Computed properties of Ti3MoSi2 (P-3m1)

This crystal was modelled from Ti3MoAl2 (P-3m1; itself a constructed crystal) by replacing Al by Si.

r2SCAN: meta-GGA DFT (our DFT code), gave the structure
PBEsol: plane-wave DFT (our DFT code), relaxed for itself

Computing times, on virtual CPUs of a shared AMD EPYC server
Method | k-points | One run
r2SCAN (our DFT code) | 9×9×7 | 35 s on 1 CPU
PBEsol (our DFT code) | 9×9×7 | 17 s on 1 CPU
SCAN+rVV10 (VASP) | 9×9×7 | not given
revTPSS (VASP) | 9×9×7 | not given
HSE06 (our DFT code) | 7×7×6 | 2.8 min on 2 CPUs
HISS (our DFT code) | 7×7×6 | 4.4 min on 2 CPUs
One run is the wall time to compute the 6-atom cell from scratch, at fixed geometry with those k-points, plus any analysis of its bands, orbitals and charges, which differs between methods.

The plasma energy is the unscreened one, from the bands' slopes on the Fermi surface, which was sampled on a fine grid of its own, and not on the k-mesh. It is not the plasmon's energy, which is shifted by transitions between bands. Among metals that have been measured, Drude fits to optical data mostly come within 10% of such values for simple and noble metals. They are up to about 40% lower for transition metals and their compounds, and lower still for strongly correlated ones. The mean over directions is a root mean square. The resistivity is only the part that phonons cause in a perfect, ordered crystal, by the Boltzmann equation with harmonic phonons and no thermal expansion. In tests, half of 74 compounds measured 1.1 to 2 times r2SCAN's value, or 1.2 to 2.1 times PBEsol's, in part from their defects. A quarter measured more, carbides often several times as much, and a few about a third less than was computed. With a mean free path under about 3 nm a real metal's resistivity begins to saturate. That is left out, and may be why PBEsol puts titanium's and vanadium's about 25% high. Vanadium's is 60% high in r2SCAN, which makes its coupling too strong. The mean over directions is the inverse of the mean conductivity, and is near a polycrystal's value.

Trigonal, P-3m1 (No. 164), with a = 4.417 Å, c = 5.244 Å
Si 2d (2/3, 1/3, 0.236)
Ti 1a (0, 0, 0), 2d (1/3, 2/3, 0.275)
Mo 1b (0, 0, 1/2)

Formation energy (eV/atom): r2SCAN gives −0.601, PBEsol gives −0.632
Volume per atom (Å³): r2SCAN gives 14.77, PBEsol gives 14.47
Resistivity from phonons at 300 K (mean over directions), in μΩ cm: r2SCAN gives 54.4, PBEsol gives 62.6
Drude plasma energy (mean over directions), in eV: r2SCAN gives 3.44, PBEsol gives 3.39

It has no band gap in r2SCAN, and the states at the Fermi level are mainly Ti d. It has none in HSE06 or HISS either.

At 0 K, r2SCAN finds no imaginary vibration in a supercell of 108 atoms.